Relaxed structures from a DFT study of B on Al's site in GaAlAs2 (P-4m2)

They can include metastable forms and reference structures, such as a clean host or a free molecule. Learned potentials proposed many of the starting structures, and made any amorphous part.

A periodic cell (Al11As24BGa12), relaxed in r2SCAN:
48
Lattice="-4.0142 -8.0284 -5.6691 4.0142 -8.0284 5.6691 -8.0284 4.0142 5.6691" pbc="T T T"
Ga -3.964 -7.997 -5.599
Al -5.959 -6 -2.794
B -2.016 -6.018 -2.828
As -2.013 -7.81 -1.609
As -2.022 -4.234 -1.608
As -1.974 -12.019 -1.398
As -6.032 -8.035 -1.436
As -6.058 -3.984 -1.389
Ga -3.983 -7.982 -0.07
Ga -3.991 -4.062 -0.059
Ga -3.997 -12.035 0.002
Ga 0.049 -12.06 0.068
Ga -8.086 -3.973 0.062
As -3.987 -9.995 1.378
As -0.007 -9.996 1.407
As -8.035 -6.024 1.413
As -4.021 -6.027 1.418
As -0.011 -6.03 1.43
As -0.037 -2.051 1.388
As -4.05 -2.044 1.385
As 0.216 -14.036 1.601
As -8.266 -2.009 1.597
Al -5.999 -10.013 2.817
Al -2.007 -10.022 2.841
Al -10.049 -5.979 2.81
Al -6.03 -6.018 2.834
Al -6.087 -2.023 2.823
Al -2.041 -2.019 2.822
Al -2.027 -6.039 2.853
Al 2.011 -6.022 2.851
As -6.018 -12.024 4.235
As -6.019 -8.022 4.247
As -6.02 -4.013 4.242
As -2 -4.02 4.247
As -6.015 -0.014 4.228
As -2.037 -8.042 4.293
As 2.039 -8.046 4.281
Ga -8.065 -3.973 5.609
Ga -8.07 -0.056 5.601
Ga -4.064 -8.064 5.737
Ga 0.007 -8.033 5.677
Ga -4.008 -4.013 5.67
Ga -4.019 -0.009 5.667
As -3.986 -6.017 7.094
As 0.06 -6.017 7.098
As -4.012 -2.009 7.096
Al -6.004 -6.059 8.49
Al -1.97 -6.018 8.509

A periodic cell (Al11As24BGa12, charge -2), relaxed in r2SCAN:
48
Lattice="-4.0142 -8.0284 -5.6691 4.0142 -8.0284 5.6691 -8.0284 4.0142 5.6691" pbc="T T T"
Al -5.88 -6.025 -2.827
As -2.018 -7.922 -1.618
As -2.051 -4.117 -1.533
As -1.968 -12.031 -1.406
As -6.004 -8.027 -1.409
As -5.984 -4.015 -1.438
Ga -0.124 -3.969 -0.051
Ga -3.983 -12.031 0.01
Ga -0.072 -7.975 -0.037
Ga -3.929 -7.941 -0.014
Ga -11.991 -4.022 0.039
Ga -8.018 -4.02 -0.009
Ga -3.948 -3.931 -0.029
Ga 0.054 -12.084 0.076
As -3.996 -9.997 1.394
As 0.012 -9.998 1.391
As -8.037 -6.034 1.398
As -0.023 -5.975 1.416
As -4.037 -5.948 1.437
As -0.044 -2.031 1.43
As 0.242 -14.147 1.505
As -8.252 -2.128 1.504
As -4.087 -1.973 1.459
B -10.022 -2.868 2.267
Al -6.002 -10.043 2.824
Al -1.985 -10.04 2.821
Al -10.044 -5.968 2.79
Al -6.044 -6.021 2.838
Al -2.024 -6.031 2.848
Al -6.14 -2.019 2.842
Al -2.043 -2.005 2.85
Al 1.999 -10.051 2.91
Al 1.986 -6.008 2.853
As -6.004 -12.056 4.231
As -6.006 -8.038 4.248
As -6.065 -0.004 4.249
As -2.022 -8.047 4.278
As 2.021 -8.013 4.254
As -6.043 -4.018 4.258
As -2.006 -4.02 4.272
Ga 0.022 -8.006 5.683
Ga -4.028 -4.021 5.689
Ga -4.021 -0.011 5.653
Ga -4.04 -8.09 5.768
As -4.017 -6.016 7.11
As 0.079 -6.003 7.117
As -4.021 -2.008 7.098
Al -1.977 -6.029 8.495

A periodic cell (Al23As48BGa24), relaxed in r2SCAN:
96
Lattice="8.0284 0 -11.3381 4.0142 12.0426 -5.6691 8.0284 4.0142 11.3381" pbc="T T T"
Al 10.032 6.022 -14.169
As 14.047 12.271 -12.926
As 10.032 8.033 -12.764
As 10.027 12.042 -12.759
Ga 12.072 12.09 -11.398
Ga 8.077 0.035 -11.272
Ga 8.071 3.973 -11.281
Ga 12.045 8.04 -11.349
As 8.019 6.02 -9.919
As 12.051 6.031 -9.921
As 8.027 10.033 -9.911
As 12.05 10.071 -9.95
As 16.066 14.053 -9.907
As 8.256 2.006 -9.75
Al 6.101 2.006 -8.49
B 10.036 2.009 -8.505
Al 10.036 5.946 -8.526
Al 10.038 10.037 -8.504
Al 14.043 10.045 -8.52
As 10.032 3.791 -7.258
As 6.012 4.015 -7.094
As 6.017 8.029 -7.092
As 10.04 7.982 -7.115
As 14.045 8.033 -7.107
As 6.016 12.045 -7.089
As 9.999 12.049 -7.054
As 14.036 12.045 -7.09
Ga 8.055 3.964 -5.73
Ga 12.007 3.96 -5.734
Ga 8.034 8.014 -5.681
Ga 12.037 8.014 -5.677
Ga 12.03 12.037 -5.659
Ga 16.043 12.04 -5.668
Ga 7.976 12.07 -5.61
As 4.009 2.008 -4.251
As 8.037 5.983 -4.28
As 12.024 5.98 -4.29
As 8.03 10.022 -4.251
As 8.025 2.007 -4.244
As 4.011 6.023 -4.242
As 4.006 10.031 -4.244
As 12.051 10.016 -4.24
As 16.055 10.032 -4.244
As 11.979 14.049 -4.244
As 16.029 14.046 -4.243
Al 10.033 6.01 -2.851
Al 6.021 10.111 -2.851
Al 6.013 2.004 -2.826
Al 10.036 2.01 -2.834
Al 6.023 6.019 -2.835
Al 14.035 6.003 -2.848
Al 10.038 10.028 -2.835
Al 14.06 10.006 -2.813
Al 14.009 14.047 -2.838
Al 18.048 14.053 -2.838
As 2.003 4.011 -1.423
As 5.985 4.003 -1.391
As 10.035 4.015 -1.417
As 14.082 4.036 -1.379
As 10.044 8.016 -1.43
As 14.078 7.989 -1.392
As 6.024 8.074 -1.445
As 10.032 12.041 -1.428
As 14.042 12.036 -1.427
Ga 7.991 12.095 -0.06
Ga 8.017 4.013 -0.002
Ga 12.048 4.016 0.006
Ga 8.028 8.035 -0.016
Ga 12.052 8.018 0
Ga 12.035 12.041 -0.002
Ga 16.051 12.044 -0.004
Ga 16.049 16.053 0.002
Ga 3.963 3.985 0.056
As 8.052 6.028 1.415
As 12.102 6.02 1.431
As 12.037 10.034 1.417
As 8.001 10.069 1.374
As 12.039 14.051 1.421
As 3.786 2.007 1.581
Al 5.939 2.006 2.842
Al 6.036 6.024 2.824
Al 10.068 6.027 2.829
Al 14.043 10.036 2.834
Al 10.013 10.052 2.806
Al 14.044 14.05 2.836
Al 10.048 14.069 2.858
As 6.021 4.016 4.237
As 10.032 4.017 4.242
As 10.026 8.042 4.231
As 10.024 12.043 4.244
Ga 8.025 4.015 5.663
Ga 8.019 8.031 5.66
Ga 12.031 8.035 5.664
Ga 12.034 12.04 5.665
As 8.021 6.021 7.083
Al 10.029 6.02 8.499

A periodic cell (Al11As24BGa12), relaxed in HSE06:
48
Lattice="-4.0142 -8.0284 -5.6691 4.0142 -8.0284 5.6691 -8.0284 4.0142 5.6691" pbc="T T T"
Ga -3.964 -7.997 -5.599
Al -5.959 -6 -2.794
B -2.016 -6.018 -2.828
As -2.013 -7.81 -1.609
As -2.022 -4.234 -1.608
As -1.974 -12.019 -1.398
As -6.032 -8.035 -1.436
As -6.058 -3.984 -1.389
Ga -3.983 -7.982 -0.07
Ga -3.991 -4.062 -0.059
Ga -3.997 -12.035 0.002
Ga 0.049 -12.06 0.068
Ga -8.086 -3.973 0.062
As -3.987 -9.995 1.378
As -0.007 -9.996 1.407
As -8.035 -6.024 1.413
As -4.021 -6.027 1.418
As -0.011 -6.03 1.43
As -0.037 -2.051 1.388
As -4.05 -2.044 1.385
As 0.216 -14.036 1.601
As -8.266 -2.009 1.597
Al -5.999 -10.013 2.817
Al -2.007 -10.022 2.841
Al -10.049 -5.979 2.81
Al -6.03 -6.018 2.834
Al -6.087 -2.023 2.823
Al -2.041 -2.019 2.822
Al -2.027 -6.039 2.853
Al 2.011 -6.022 2.851
As -6.018 -12.024 4.235
As -6.019 -8.022 4.247
As -6.02 -4.013 4.242
As -2 -4.02 4.247
As -6.015 -0.014 4.228
As -2.037 -8.042 4.293
As 2.039 -8.046 4.281
Ga -8.065 -3.973 5.609
Ga -8.07 -0.056 5.601
Ga -4.064 -8.064 5.737
Ga 0.007 -8.033 5.677
Ga -4.008 -4.013 5.67
Ga -4.019 -0.009 5.667
As -3.986 -6.017 7.094
As 0.06 -6.017 7.098
As -4.012 -2.009 7.096
Al -6.004 -6.059 8.49
Al -1.97 -6.018 8.509

A periodic cell (Al11As24BGa12, charge -2), relaxed in HSE06:
48
Lattice="-4.0142 -8.0284 -5.6691 4.0142 -8.0284 5.6691 -8.0284 4.0142 5.6691" pbc="T T T"
Al -5.879 -6.023 -2.826
As -2.012 -7.904 -1.606
As -2.052 -4.151 -1.559
As -1.96 -12.021 -1.412
As -6.004 -8.028 -1.407
As -5.987 -4.013 -1.433
Ga -0.146 -3.965 -0.059
Ga -3.981 -12.031 0
Ga -0.066 -7.969 -0.032
Ga -3.932 -7.947 -0.017
Ga -11.982 -4.018 0.049
Ga -8.023 -4.013 0.003
Ga -3.934 -3.926 -0.045
Ga 0.051 -12.091 0.08
As -3.988 -10.001 1.394
As 0.025 -9.998 1.387
As -8.04 -6.033 1.401
As -0.023 -5.964 1.416
As -4.028 -5.944 1.42
As -0.038 -2.033 1.431
As 0.244 -14.143 1.516
As -8.257 -2.118 1.511
As -4.092 -1.977 1.458
B -10.023 -2.883 2.261
Al -6.001 -10.044 2.82
Al -1.974 -10.04 2.82
Al -6.036 -6.021 2.827
Al -2.025 -6.039 2.846
Al -10.046 -5.945 2.795
Al -6.144 -2.014 2.846
Al -2.042 -2.004 2.845
Al 1.989 -10.063 2.933
Al 1.986 -6.006 2.858
As -6 -12.057 4.229
As -6.011 -8.036 4.243
As -2.027 -8.053 4.287
As 2.029 -8.012 4.259
As -6.039 -4.022 4.255
As -2.01 -4.023 4.266
As -6.076 0.001 4.256
Ga 0.023 -8.009 5.681
Ga -4.028 -4.031 5.693
Ga -4.026 -0.009 5.654
Ga -4.053 -8.088 5.768
As -4.031 -6.024 7.127
As 0.082 -6 7.112
As -4.023 -2.011 7.095
Al -1.975 -6.03 8.491

A periodic cell (Al11As24BGa12), relaxed in DD-RSH-CAM:
48
Lattice="-4.0142 -8.0284 -5.6691 4.0142 -8.0284 5.6691 -8.0284 4.0142 5.6691" pbc="T T T"
Ga -3.972 -7.988 -5.606
Al -2.03 -9.989 -2.843
Al -5.953 -6 -2.797
B -2.01 -6.014 -2.831
As -2.021 -7.802 -1.615
As -2.017 -4.239 -1.608
As -1.964 -12.022 -1.399
As -6.023 -8.039 -1.444
As -6.069 -3.984 -1.395
Ga -3.978 -7.988 -0.064
Ga -3.992 -4.052 -0.069
Ga -3.999 -12.031 -0.006
Ga 0.049 -12.068 0.075
Ga -8.084 -3.978 0.071
As -3.985 -10.003 1.394
As -0.002 -9.984 1.394
As -8.045 -6.031 1.431
As -4.015 -6.018 1.414
As -4.061 -2.049 1.399
As -0.023 -2.048 1.378
As -0.015 -6.034 1.451
As 0.22 -14.045 1.608
As -8.267 -2.002 1.592
Al -6.001 -10.018 2.82
Al -1.995 -10.026 2.836
Al -6.024 -6.018 2.828
Al -6.099 -2.024 2.827
Al -2.032 -2.014 2.806
Al -2.032 -6.043 2.863
Al 2.015 -6.021 2.854
As -6.014 -12.031 4.234
As -6.025 -8.021 4.241
As -6.017 -4.019 4.24
As -2.006 -4.009 4.233
As -6.022 -0.007 4.222
As -2.033 -8.054 4.292
As 2.033 -8.048 4.27
Ga -8.072 -3.959 5.602
Ga -8.071 -0.066 5.606
Ga -4.065 -8.057 5.737
Ga 0.008 -8.037 5.682
Ga -4.007 -4.016 5.675
Ga -4.018 -0.003 5.662
As -3.996 -6.018 7.114
As 0.072 -6.011 7.094
As -4.011 -2.003 7.098
Al -6.019 -6.067 8.498
Al -1.961 -6.016 8.5

A periodic cell (Al11As24BGa12, charge -2), relaxed in DD-RSH-CAM:
48
Lattice="-4.0142 -8.0284 -5.6691 4.0142 -8.0284 5.6691 -8.0284 4.0142 5.6691" pbc="T T T"
Al -5.88 -6.02 -2.824
As -2.014 -7.904 -1.611
As -2.054 -4.164 -1.578
As -1.96 -12.025 -1.415
As -6.001 -8.027 -1.412
As -5.991 -4.011 -1.435
Ga -0.149 -3.968 -0.066
Ga -3.983 -12.032 0
Ga -0.067 -7.969 -0.03
Ga -3.929 -7.947 -0.015
Ga -8.024 -4.011 0.006
Ga -3.932 -3.927 -0.049
Ga 0.053 -12.089 0.079
Ga -11.98 -4.017 0.052
As -3.988 -10 1.398
As 0.026 -9.998 1.394
As -8.043 -6.033 1.408
As -0.023 -5.963 1.421
As -4.03 -5.943 1.424
As -0.04 -2.037 1.435
As 0.243 -14.136 1.525
As -8.257 -2.11 1.518
As -4.091 -1.979 1.463
B -10.022 -2.876 2.264
Al -6.001 -10.044 2.818
Al -1.975 -10.039 2.82
Al -10.048 -5.952 2.8
Al -6.038 -6.02 2.828
Al -2.026 -6.04 2.845
Al -6.143 -2.013 2.844
Al -2.042 -2.005 2.847
Al 1.992 -10.066 2.933
Al 1.986 -6.008 2.858
As -5.999 -12.055 4.222
As -6.01 -8.036 4.236
As -6.041 -4.021 4.25
As -2.027 -8.053 4.282
As 2.034 -8.014 4.254
As -2.012 -4.024 4.261
As -6.074 0 4.25
Ga 0.026 -8.009 5.681
Ga -4.03 -4.031 5.692
Ga -4.025 -0.008 5.654
Ga -4.051 -8.084 5.768
As -4.03 -6.023 7.133
As 0.083 -6 7.118
As -4.023 -2.01 7.1
Al -1.974 -6.03 8.491
